Relaxed surfaces of ZrV3C (Pnma)

Miller indices refer to the conventional cell with roughly a = 7.9 Å, b = 3.1 Å, c = 10.6 Å. A slab's termination, or an adsorbate's site, needn't be the most stable one. Unless it was free, the lattice is the bulk crystal's, which may come from another functional.

A (101) slab (8 C, 24 V and 8 Zr atoms), relaxed in r2SCAN:
40
Lattice="3.121 0 0 0 13.1864 0 0 0 26.7494" pbc="T T F"
V 0.78 5.768 7.678
Zr 0.78 2.925 8.122
V 0.78 12.687 8.069
Zr 0.78 9.05 8.319
C 2.341 4.718 8.716
V 2.341 6.94 9.195
V 2.341 11.291 9.327
V 2.341 0.726 9.414
V 0.78 5.172 10.098
C 2.341 9.051 10.179
C 0.78 12.584 10.231
V 2.341 3.329 10.457
V 0.78 7.759 11.008
V 0.78 10.384 10.953
V 0.78 1.518 11.235
C 0.78 3.732 11.938
Zr 2.341 12.513 12.13
Zr 2.341 5.596 12.436
V 2.341 9.118 12.502
V 2.341 2.576 12.961
V 0.78 10.611 13.788
V 0.78 4.069 14.248
Zr 0.78 7.59 14.313
Zr 0.78 0.673 14.62
C 2.341 9.455 14.812
V 2.341 11.669 15.514
V 2.341 5.428 15.742
V 2.341 2.803 15.796
V 0.78 9.857 16.292
C 2.341 0.603 16.518
C 0.78 4.135 16.571
V 2.341 8.015 16.651
V 0.78 12.46 17.336
V 0.78 1.895 17.422
V 0.78 6.247 17.554
C 0.78 8.468 18.033
Zr 2.341 4.136 18.43
Zr 2.341 10.261 18.627
V 2.341 0.499 18.681
V 2.341 7.419 19.071

A (101) slab with CVZr beyond the crystal's formula (16 C, 46 V and 16 Zr atoms), relaxed in r2SCAN:
78
Lattice="3.121 0 0 0 26.3728 0 0 0 26.7494" pbc="T T F"
V 0.78 5.768 7.692
Zr 0.78 2.94 8.147
V 0.78 12.708 8.057
Zr 0.78 16.179 8.092
V 0.78 25.901 8.087
Zr 0.78 9.057 8.318
Zr 0.78 22.288 8.336
C 2.341 4.726 8.743
C 2.341 17.666 8.765
V 2.341 6.946 9.2
V 2.341 20.141 9.185
V 2.341 11.304 9.32
V 2.341 24.493 9.33
V 2.341 0.747 9.438
V 2.341 13.92 9.422
V 0.78 18.313 9.927
V 0.78 5.185 10.124
C 2.341 9.056 10.177
C 0.78 12.591 10.225
C 2.341 22.233 10.157
C 0.78 25.782 10.244
V 2.341 3.345 10.486
V 2.341 16.479 10.528
V 0.78 10.389 10.943
V 0.78 20.924 10.941
V 0.78 23.562 10.945
V 0.78 7.762 11.006
V 0.78 1.527 11.264
V 0.78 14.698 11.259
C 0.78 3.755 11.965
C 0.78 16.918 11.975
Zr 2.341 12.51 12.124
Zr 2.341 25.693 12.14
Zr 2.341 18.776 12.357
Zr 2.341 5.622 12.468
V 2.341 9.091 12.499
V 2.341 22.288 12.469
V 2.341 2.592 12.978
V 2.341 15.774 12.979
V 0.78 10.598 13.77
V 0.78 23.78 13.771
V 0.78 4.085 14.281
V 0.78 17.281 14.25
Zr 0.78 20.751 14.282
Zr 0.78 7.596 14.392
Zr 0.78 0.68 14.609
Zr 0.78 13.862 14.626
C 2.341 9.455 14.774
C 2.341 22.618 14.784
V 2.341 11.674 15.491
V 2.341 24.846 15.485
V 2.341 18.61 15.743
V 2.341 2.811 15.804
V 2.341 5.449 15.808
V 2.341 15.984 15.807
V 0.78 9.894 16.221
V 0.78 23.028 16.263
C 2.341 0.591 16.506
C 2.341 13.782 16.524
C 0.78 4.139 16.592
C 0.78 17.317 16.572
V 2.341 21.187 16.625
V 2.341 8.06 16.822
V 0.78 12.453 17.327
V 0.78 25.626 17.312
V 0.78 1.879 17.419
V 0.78 15.069 17.429
V 0.78 19.427 17.55
V 0.78 6.232 17.564
C 0.78 8.707 17.984
C 0.78 21.647 18.007
Zr 2.341 4.085 18.414
Zr 2.341 17.316 18.431
Zr 2.341 23.433 18.602
V 2.341 0.472 18.662
Zr 2.341 10.194 18.657
V 2.341 13.665 18.692
V 2.341 20.605 19.057

A (101) slab with CVZr beyond the crystal's formula (8 C, 22 V and 8 Zr atoms), relaxed in r2SCAN:
38
Lattice="3.121 0 0 0 13.1864 0 0 0 25.9444" pbc="T T F"
Zr 0.78 3.018 7.723
V 0.78 12.736 7.676
Zr 0.78 9.108 7.924
C 2.341 4.507 8.397
V 2.341 6.961 8.772
V 2.341 11.32 8.921
V 2.341 0.757 9.045
V 0.78 5.142 9.563
C 2.341 9.051 9.744
C 0.78 12.601 9.834
V 2.341 3.31 10.156
V 0.78 7.738 10.527
V 0.78 10.377 10.53
V 0.78 1.522 10.885
C 0.78 3.757 11.605
Zr 2.341 12.502 11.731
Zr 2.341 5.62 11.99
V 2.341 9.07 12.06
V 2.341 2.607 12.595
V 0.78 10.58 13.349
V 0.78 4.116 13.884
Zr 0.78 7.566 13.955
Zr 0.78 0.684 14.213
C 2.341 9.43 14.34
V 2.341 11.665 15.059
V 2.341 2.81 15.414
V 2.341 5.449 15.418
V 0.78 9.876 15.789
C 2.341 0.585 16.11
C 0.78 4.135 16.2
V 2.341 8.045 16.381
V 0.78 12.43 16.899
V 0.78 1.866 17.024
V 0.78 6.226 17.172
C 0.78 8.679 17.548
Zr 2.341 4.078 18.02
Zr 2.341 10.168 18.222
V 2.341 0.45 18.268

A (101) slab with V4Zr2 beyond the crystal's formula (14 C, 46 V and 16 Zr atoms), relaxed in r2SCAN:
76
Lattice="3.121 0 0 0 26.3728 0 0 0 26.7494" pbc="T T F"
V 0.78 5.764 7.709
Zr 0.78 2.933 8.144
V 0.78 12.592 8.097
V 0.78 25.883 8.078
Zr 0.78 15.883 8.151
Zr 0.78 9.025 8.362
Zr 0.78 22.259 8.362
C 2.341 4.718 8.745
V 2.341 6.932 9.241
V 2.341 20.149 9.256
V 2.341 24.488 9.328
V 2.341 0.735 9.424
V 2.341 11.241 9.375
V 2.341 13.871 9.413
V 0.78 18.348 9.903
V 0.78 5.172 10.13
C 2.341 9.034 10.227
C 2.341 22.251 10.199
C 0.78 25.779 10.239
C 0.78 12.556 10.253
V 2.341 16.531 10.407
V 2.341 3.334 10.484
V 0.78 10.358 11.009
V 0.78 20.943 10.984
V 0.78 23.579 10.955
V 0.78 7.745 11.052
V 0.78 1.523 11.25
V 0.78 14.713 11.221
C 0.78 16.919 11.912
C 0.78 3.746 11.959
Zr 2.341 12.503 12.147
Zr 2.341 25.702 12.135
Zr 2.341 18.781 12.306
Zr 2.341 5.613 12.481
V 2.341 22.31 12.487
V 2.341 9.087 12.563
V 2.341 15.782 12.922
V 2.341 2.578 12.97
V 0.78 10.59 13.828
V 0.78 23.794 13.779
V 0.78 17.285 14.186
V 0.78 4.063 14.262
Zr 0.78 20.76 14.268
Zr 0.78 7.592 14.443
Zr 0.78 0.671 14.614
Zr 0.78 13.869 14.603
C 2.341 9.453 14.838
C 2.341 22.627 14.791
V 2.341 11.66 15.528
V 2.341 24.85 15.499
V 2.341 16.015 15.741
V 2.341 18.628 15.698
V 2.341 2.794 15.794
V 2.341 5.43 15.766
V 0.78 9.842 16.342
V 0.78 23.039 16.265
C 2.341 0.594 16.51
C 0.78 4.121 16.55
C 2.341 13.817 16.496
C 0.78 17.339 16.522
V 2.341 21.2 16.62
V 2.341 8.025 16.846
V 0.78 12.501 17.337
V 0.78 25.638 17.325
V 0.78 1.885 17.421
V 0.78 15.132 17.375
V 0.78 6.223 17.494
V 0.78 19.44 17.509
C 0.78 21.654 18.004
Zr 2.341 4.114 18.388
Zr 2.341 17.348 18.387
Zr 2.341 10.49 18.598
Zr 2.341 23.439 18.606
V 2.341 0.49 18.672
V 2.341 13.781 18.653
V 2.341 20.609 19.04

A (101) slab with C2V2Zr2 beyond the crystal's formula (16 C, 44 V and 16 Zr atoms), relaxed in r2SCAN:
76
Lattice="3.121 0 0 0 26.3728 0 0 0 26.7494" pbc="T T F"
V 0.78 5.73 7.674
Zr 0.78 2.971 8.093
V 0.78 12.718 8.069
Zr 0.78 16.201 8.114
Zr 0.78 9.048 8.316
Zr 0.78 22.286 8.361
C 2.341 4.719 8.742
C 2.341 17.703 8.785
V 2.341 6.935 9.201
V 2.341 20.181 9.215
V 2.341 11.306 9.324
V 2.341 24.515 9.324
V 2.341 0.717 9.431
V 2.341 13.931 9.432
V 0.78 18.339 9.947
V 0.78 5.169 10.116
C 2.341 9.046 10.175
C 0.78 12.596 10.229
C 2.341 22.276 10.18
C 0.78 25.773 10.277
V 2.341 3.312 10.448
V 2.341 16.497 10.54
V 0.78 10.382 10.939
V 0.78 23.613 10.922
V 0.78 7.748 11.003
V 0.78 20.969 10.985
V 0.78 1.5 11.166
V 0.78 14.709 11.269
C 0.78 3.709 11.939
C 0.78 16.941 11.982
Zr 2.341 12.508 12.125
Zr 2.341 25.708 12.133
Zr 2.341 18.805 12.373
Zr 2.341 5.58 12.451
V 2.341 9.079 12.493
V 2.341 22.342 12.484
V 2.341 2.55 12.937
V 2.341 15.791 12.985
V 0.78 10.582 13.765
V 0.78 23.822 13.813
V 0.78 4.031 14.266
V 0.78 17.294 14.256
Zr 0.78 20.793 14.298
Zr 0.78 7.567 14.377
Zr 0.78 0.665 14.617
Zr 0.78 13.865 14.624
C 2.341 9.432 14.767
C 2.341 22.664 14.81
V 2.341 11.663 15.481
V 2.341 24.873 15.583
V 2.341 18.625 15.746
V 2.341 2.76 15.827
V 2.341 5.403 15.765
V 2.341 15.991 15.811
V 0.78 9.875 16.209
V 0.78 23.06 16.302
C 2.341 0.6 16.472
C 2.341 13.777 16.52
C 0.78 4.097 16.57
C 0.78 17.327 16.574
V 2.341 21.203 16.633
V 2.341 8.034 16.803
V 0.78 12.442 17.317
V 0.78 25.656 17.319
V 0.78 1.858 17.426
V 0.78 15.067 17.426
V 0.78 6.192 17.535
V 0.78 19.438 17.549
C 0.78 8.67 17.964
C 0.78 21.653 18.007
Zr 2.341 4.087 18.389
Zr 2.341 17.325 18.433
Zr 2.341 10.171 18.635
V 2.341 13.655 18.681
Zr 2.341 23.402 18.656
V 2.341 20.642 19.076

A (101) slab with C2Zr2 beyond the crystal's formula (16 C, 42 V and 16 Zr atoms), relaxed in r2SCAN:
74
Lattice="3.121 0 0 0 26.3728 0 0 0 25.9444" pbc="T T F"
Zr 0.78 16.357 7.617
V 0.78 25.95 7.684
Zr 0.78 3.054 7.752
Zr 0.78 22.306 7.913
Zr 0.78 9.105 7.978
C 2.341 4.554 8.431
C 2.341 17.758 8.362
V 2.341 6.995 8.822
V 2.341 20.152 8.754
V 2.341 11.348 8.947
V 2.341 24.521 8.917
V 2.341 0.779 9.056
V 2.341 13.897 9.055
V 0.78 5.173 9.599
V 0.78 18.317 9.554
C 2.341 22.239 9.73
C 2.341 9.079 9.796
C 0.78 25.802 9.836
C 0.78 12.582 9.903
V 2.341 16.431 10.053
V 2.341 3.334 10.178
V 0.78 10.418 10.539
V 0.78 20.917 10.51
V 0.78 23.565 10.519
V 0.78 7.78 10.603
V 0.78 14.668 10.797
V 0.78 1.536 10.898
C 0.78 16.906 11.52
C 0.78 3.779 11.623
Zr 2.341 12.504 11.746
Zr 2.341 25.692 11.729
Zr 2.341 5.649 12.027
Zr 2.341 18.767 11.953
V 2.341 22.252 12.043
V 2.341 9.127 12.107
V 2.341 15.76 12.523
V 2.341 2.622 12.609
V 0.78 23.751 13.336
V 0.78 10.613 13.422
V 0.78 17.245 13.838
V 0.78 4.121 13.901
Zr 0.78 20.724 13.917
Zr 0.78 7.606 13.991
Zr 0.78 0.681 14.215
Zr 0.78 13.869 14.198
C 2.341 22.594 14.322
C 2.341 9.467 14.425
V 2.341 24.836 15.046
V 2.341 11.705 15.147
V 2.341 18.593 15.341
V 2.341 2.808 15.425
V 2.341 5.455 15.434
V 2.341 15.955 15.405
V 0.78 23.039 15.766
V 0.78 9.942 15.891
C 2.341 13.791 16.041
C 2.341 0.57 16.109
C 0.78 17.294 16.149
C 0.78 4.134 16.214
V 2.341 21.2 16.345
V 2.341 8.055 16.39
V 0.78 12.476 16.89
V 0.78 25.594 16.889
V 0.78 1.851 17.028
V 0.78 15.025 16.997
V 0.78 19.378 17.122
V 0.78 6.221 17.191
C 0.78 21.819 17.514
C 0.78 8.615 17.583
Zr 2.341 4.067 18.032
Zr 2.341 17.268 17.966
Zr 2.341 23.318 18.192
V 2.341 0.423 18.26
Zr 2.341 10.016 18.328
